Relaxed structures: P63/mmc CrSb(10-11) on I4/mmm Ca4As2O(001)

3 cells of CrSb(10-11) on 4 of Ca4As2O(001), with [01-1-1] along [010]; the film is strained by +2.6% and −2.6% in the plane and +0.0% along its normal. The learned potential PET-MAD placed the film on the substrate, for up to three pairs of terminations. DFT then relaxed up to 6 Å on each side of the interface, with the rest of the substrate held and the rest of the film rigid, and the same atoms of each slab alone.

The interface (24 As, 48 Ca, 24 Cr, 12 O and 24 Sb atoms), relaxed in r2SCAN+rVV10:
132
Lattice="9.0607 0 0 0 9.0607 0 0 0 46.08" pbc="T T F"
Ca 0.002 0.004 6.759
Ca 4.532 0.004 6.759
Ca 0.002 4.535 6.759
Ca 4.532 4.535 6.759
As 2.263 2.263 7.165
As 6.793 2.263 7.165
As 2.263 6.793 7.165
As 6.793 6.793 7.165
O -0.001 4.529 9.23
O 4.53 4.529 9.23
O -0.001 9.06 9.23
O 4.53 9.06 9.23
Ca 2.263 0 9.277
Ca 6.793 0 9.277
Ca 4.527 2.265 9.279
Ca 9.058 2.265 9.279
Ca 2.263 4.531 9.277
Ca 6.793 4.531 9.277
Ca 4.527 6.795 9.279
Ca 9.058 6.795 9.279
As 2.265 2.265 11.377
As 6.795 2.265 11.377
As 2.265 6.795 11.377
As 6.795 6.795 11.377
Ca 0 0 11.907
Ca 4.53 0 11.907
Ca 0 4.53 11.907
Ca 4.53 4.53 11.907
Ca 2.265 2.265 14.322
Ca 6.795 2.265 14.322
Ca 2.265 6.795 14.322
Ca 6.795 6.795 14.322
As 0 0 14.851
As 4.53 0 14.851
As 0 4.53 14.851
As 4.53 4.53 14.851
Ca 2.265 0 16.954
Ca 6.795 0 16.954
Ca 0 2.265 16.954
O 2.265 2.265 16.954
Ca 4.53 2.265 16.954
O 6.795 2.265 16.954
Ca 2.265 4.53 16.954
Ca 6.795 4.53 16.954
Ca 0 6.795 16.954
O 2.265 6.795 16.954
Ca 4.53 6.795 16.954
O 6.795 6.795 16.954
As 0 0 19.056
As 4.53 0 19.056
As 0 4.53 19.056
As 4.53 4.53 19.056
Ca 2.265 2.265 19.586
Ca 6.795 2.265 19.586
Ca 2.265 6.795 19.586
Ca 6.795 6.795 19.586
Ca 0 0 22.001
Ca 4.53 0 22.001
Ca 0 4.53 22.001
Ca 4.53 4.53 22.001
As 2.265 2.265 22.53
As 6.795 2.265 22.53
As 2.265 6.795 22.53
As 6.795 6.795 22.53
O 4.525 4.521 24.37
O 4.536 0.002 24.485
Ca 4.536 2.264 24.516
Ca 2.297 9.049 24.478
Ca 6.73 4.522 24.648
Ca 0.004 6.816 24.626
Ca 9.036 2.274 24.673
Ca 2.288 4.566 24.732
Ca 4.545 6.779 24.681
O 0.042 9.051 24.658
Ca 6.804 9.055 24.685
O 9.004 4.572 24.853
As 2.267 2.24 26.55
As 6.779 2.082 26.777
As 2.451 6.835 26.796
As 6.654 6.994 26.876
Ca 4.361 0.094 27.235
Ca 0.567 0.006 27.271
Ca 8.715 4.773 27.307
Ca 4.474 3.546 27.821
Cr 7.15 0.022 28.633
Cr 4.587 6.36 28.57
Cr 1.526 2.956 28.905
Sb 0.02 7.451 30.027
Sb 6.248 4.542 30.093
Sb 3.25 1.331 30.178
Sb 2.688 4.988 30.334
Cr 2.824 7.699 30.268
Cr 5.915 1.711 30.371
Sb 8.604 1.863 30.351
Cr 9.001 4.648 30.387
Sb 5.538 8.038 30.585
Cr 1.257 0.252 31.77
Cr 4.331 3.316 31.789
Cr 7.321 6.336 31.835
Sb 2.95 7.662 33.132
Sb 5.977 1.624 33.167
Cr 8.729 1.877 33.229
Sb 9.006 4.634 33.156
Cr 2.702 4.912 33.223
Cr 5.707 7.928 33.302
Sb 2.431 2.147 33.52
Sb 5.448 5.177 33.545
Sb 8.467 8.194 33.54
Cr 4.135 0.444 34.821
Cr 7.155 3.464 34.821
Cr 1.115 6.484 34.821
Sb 8.854 1.765 36.076
Sb 2.814 4.785 36.076
Sb 5.834 7.805 36.076
Cr 2.55 2.029 36.327
Cr 5.57 5.049 36.327
Cr 8.59 8.069 36.327
Sb 5.306 2.293 36.578
Sb 8.326 5.313 36.578
Sb 2.286 8.333 36.578
Cr 7.005 0.594 37.834
Cr 0.965 3.614 37.834
Cr 3.985 6.634 37.834
Sb 2.664 1.914 39.089
Sb 5.684 4.935 39.089
Sb 8.705 7.955 39.089
Cr 5.42 2.179 39.34
Cr 8.441 5.199 39.34
Cr 2.4 8.219 39.34
Sb 8.176 2.443 39.591
Sb 2.136 5.463 39.591
Sb 5.156 8.483 39.591

The strained slab of P63/mmc CrSb(10-11) alone (24 Cr and 24 Sb atoms), relaxed in r2SCAN+rVV10:
48
Lattice="9.0607 0 0 0 9.0607 0 0 0 24" pbc="T T F"
Cr 7.534 0.102 6.7
Cr 1.493 3.122 6.7
Cr 4.513 6.143 6.7
Sb 3.196 1.419 7.847
Sb 6.216 4.439 7.847
Sb 0.176 7.46 7.847
Cr 5.916 1.72 8.172
Cr 8.936 4.74 8.172
Cr 2.896 7.76 8.172
Sb 8.645 2.011 8.264
Sb 2.604 5.031 8.264
Sb 5.624 8.052 8.264
Cr 1.288 0.307 9.578
Cr 4.308 3.327 9.578
Cr 7.328 6.348 9.578
Sb 5.979 1.656 10.966
Sb 8.999 4.677 10.966
Sb 2.959 7.697 10.966
Cr 8.735 1.92 11.073
Cr 2.695 4.941 11.073
Cr 5.715 7.961 11.073
Sb 2.433 2.183 11.329
Sb 5.453 5.203 11.329
Sb 8.473 8.223 11.329
Cr 4.135 0.48 12.628
Cr 7.155 3.501 12.628
Cr 1.115 6.521 12.628
Sb 8.855 1.801 13.883
Sb 2.814 4.821 13.883
Sb 5.834 7.842 13.883
Cr 2.55 2.065 14.134
Cr 5.57 5.085 14.134
Cr 8.59 8.106 14.134
Sb 5.306 2.329 14.385
Sb 8.326 5.35 14.385
Sb 2.286 8.37 14.385
Cr 7.005 0.63 15.641
Cr 0.965 3.65 15.641
Cr 3.985 6.67 15.641
Sb 2.664 1.951 16.896
Sb 5.684 4.971 16.896
Sb 8.705 7.991 16.896
Cr 5.42 2.215 17.147
Cr 8.441 5.235 17.147
Cr 2.4 8.255 17.147
Sb 8.176 2.479 17.398
Sb 2.136 5.5 17.398
Sb 5.156 8.52 17.398

The interface (24 As, 48 Ca, 24 Cr, 12 O and 24 Sb atoms), relaxed in r2SCAN+rVV10:
132
Lattice="9.0607 0 0 0 9.0607 0 0 0 48" pbc="T T F"
Ca 0.002 0.004 7.193
Ca 4.532 0.004 7.193
Ca 0.002 4.535 7.193
Ca 4.532 4.535 7.193
As 2.263 2.263 7.599
As 6.793 2.263 7.599
As 2.263 6.793 7.599
As 6.793 6.793 7.599
Ca 2.263 0 9.711
Ca 6.793 0 9.711
Ca 4.527 2.265 9.714
Ca 9.058 2.265 9.714
O -0.001 4.529 9.664
Ca 2.263 4.531 9.711
O 4.53 4.529 9.664
Ca 6.793 4.531 9.711
Ca 4.527 6.795 9.714
Ca 9.058 6.795 9.714
O -0.001 9.06 9.664
O 4.53 9.06 9.664
As 2.265 2.265 11.812
As 6.795 2.265 11.812
As 2.265 6.795 11.812
As 6.795 6.795 11.812
Ca 0 0 12.341
Ca 4.53 0 12.341
Ca 0 4.53 12.341
Ca 4.53 4.53 12.341
Ca 2.265 2.265 14.757
Ca 6.795 2.265 14.757
Ca 2.265 6.795 14.757
Ca 6.795 6.795 14.757
As 0 0 15.286
As 4.53 0 15.286
As 0 4.53 15.286
As 4.53 4.53 15.286
Ca 2.265 0 17.388
Ca 6.795 0 17.388
Ca 0 2.265 17.388
O 2.265 2.265 17.388
Ca 4.53 2.265 17.388
O 6.795 2.265 17.388
Ca 2.265 4.53 17.388
Ca 6.795 4.53 17.388
Ca 0 6.795 17.388
O 2.265 6.795 17.388
Ca 4.53 6.795 17.388
O 6.795 6.795 17.388
As 0 0 19.491
As 4.53 0 19.491
As 0 4.53 19.491
As 4.53 4.53 19.491
Ca 2.265 2.265 20.02
Ca 6.795 2.265 20.02
Ca 2.265 6.795 20.02
Ca 6.795 6.795 20.02
Ca 0 0 22.436
Ca 4.53 0 22.436
Ca 0 4.53 22.436
Ca 4.53 4.53 22.436
As 2.265 2.265 22.965
As 6.795 2.265 22.965
As 2.265 6.795 22.965
As 6.795 6.795 22.965
O 4.54 4.521 24.941
Ca 4.553 2.252 24.973
O 0.012 4.543 24.974
Ca 6.809 4.506 24.973
O 4.517 9.049 24.968
Ca 2.276 0.023 25.09
Ca 6.778 0.002 25.061
Ca -0.001 2.282 25.064
Ca 2.273 4.524 25.065
Ca 4.537 6.788 25.065
Ca 9.038 6.785 25.088
O 0.012 9.048 25.149
As 6.808 2.252 26.994
As 2.367 2.369 27.19
As 6.692 6.694 27.19
As 2.297 6.764 27.209
Ca 4.716 4.345 27.511
Ca 8.967 0.085 27.658
Ca 4.476 0.142 27.762
Ca 8.921 4.585 27.759
Sb 3.154 5.909 29.749
Cr 2.882 2.993 29.885
Cr 6.069 6.18 29.885
Sb 0.1 2.705 30.13
Sb 6.359 8.963 30.13
Sb 2.557 0.34 30.439
Sb 5.722 3.341 30.376
Sb 8.724 6.506 30.438
Cr 8.995 0.068 30.603
Cr 1.364 4.707 31.571
Cr 4.356 7.699 31.571
Cr 7.372 1.691 31.855
Sb 3.076 2.971 32.812
Sb 6.092 5.987 32.812
Sb 9.057 0.006 33.236
Cr 2.76 0.237 33.18
Cr 5.79 3.272 33.17
Cr 8.826 6.303 33.179
Sb 5.485 0.483 33.403
Sb 8.58 3.578 33.403
Sb 2.517 6.546 33.36
Cr 1.239 1.883 34.714
Cr 4.22 4.843 34.651
Cr 7.179 7.824 34.714
Sb 2.901 0.122 35.952
Sb 5.921 3.142 35.952
Sb 8.941 6.163 35.952
Cr 5.657 0.386 36.203
Cr 8.677 3.406 36.203
Cr 2.636 6.427 36.203
Sb 8.413 0.65 36.454
Sb 2.372 3.671 36.454
Sb 5.392 6.691 36.454
Cr 4.072 1.971 37.709
Cr 7.092 4.991 37.709
Cr 1.051 8.012 37.709
Sb 5.771 0.272 38.965
Sb 8.791 3.292 38.965
Sb 2.751 6.312 38.965
Cr 8.527 0.536 39.216
Cr 2.487 3.556 39.216
Cr 5.507 6.577 39.216
Sb 2.222 0.8 39.467
Sb 5.243 3.82 39.467
Sb 8.263 6.841 39.467
Cr 6.942 2.121 40.722
Cr 0.901 5.141 40.722
Cr 3.922 8.162 40.722

The strained slab of P63/mmc CrSb(10-11) alone (24 Cr and 24 Sb atoms), relaxed in r2SCAN+rVV10:
48
Lattice="9.0607 0 0 0 9.0607 0 0 0 24" pbc="T T F"
Sb 0.284 2.735 6.707
Sb 3.305 5.755 6.707
Sb 6.325 8.776 6.707
Cr 3.097 2.943 6.901
Cr 6.117 5.964 6.901
Cr 0.076 8.984 6.901
Sb 2.8 0.22 7.045
Sb 5.82 3.241 7.045
Sb 8.84 6.261 7.045
Cr 7.527 1.534 8.364
Cr 1.486 4.554 8.364
Cr 4.506 7.574 8.364
Sb 3.181 2.859 9.666
Sb 6.201 5.879 9.666
Sb 0.161 8.899 9.666
Cr 2.908 0.111 9.848
Cr 5.929 3.132 9.848
Cr 8.949 6.152 9.848
Sb 5.659 0.381 10.077
Sb 8.679 3.402 10.077
Sb 2.638 6.422 10.077
Cr 1.324 1.696 11.375
Cr 4.344 4.716 11.375
Cr 7.364 7.736 11.375
Sb 6.052 3.008 12.628
Sb 0.011 6.029 12.628
Sb 3.031 9.049 12.628
Cr 5.788 0.252 12.879
Cr 8.808 3.273 12.879
Cr 2.767 6.293 12.879
Sb 8.544 0.516 13.13
Sb 2.503 3.537 13.13
Sb 5.523 6.557 13.13
Cr 4.203 1.837 14.385
Cr 7.223 4.857 14.385
Cr 1.182 7.878 14.385
Sb 5.902 0.138 15.641
Sb 8.922 3.158 15.641
Sb 2.882 6.178 15.641
Cr 8.658 0.402 15.892
Cr 2.618 3.422 15.892
Cr 5.638 6.443 15.892
Sb 2.353 0.666 16.143
Sb 5.374 3.687 16.143
Sb 8.394 6.707 16.143
Cr 7.073 1.987 17.398
Cr 1.032 5.007 17.398
Cr 4.053 8.028 17.398
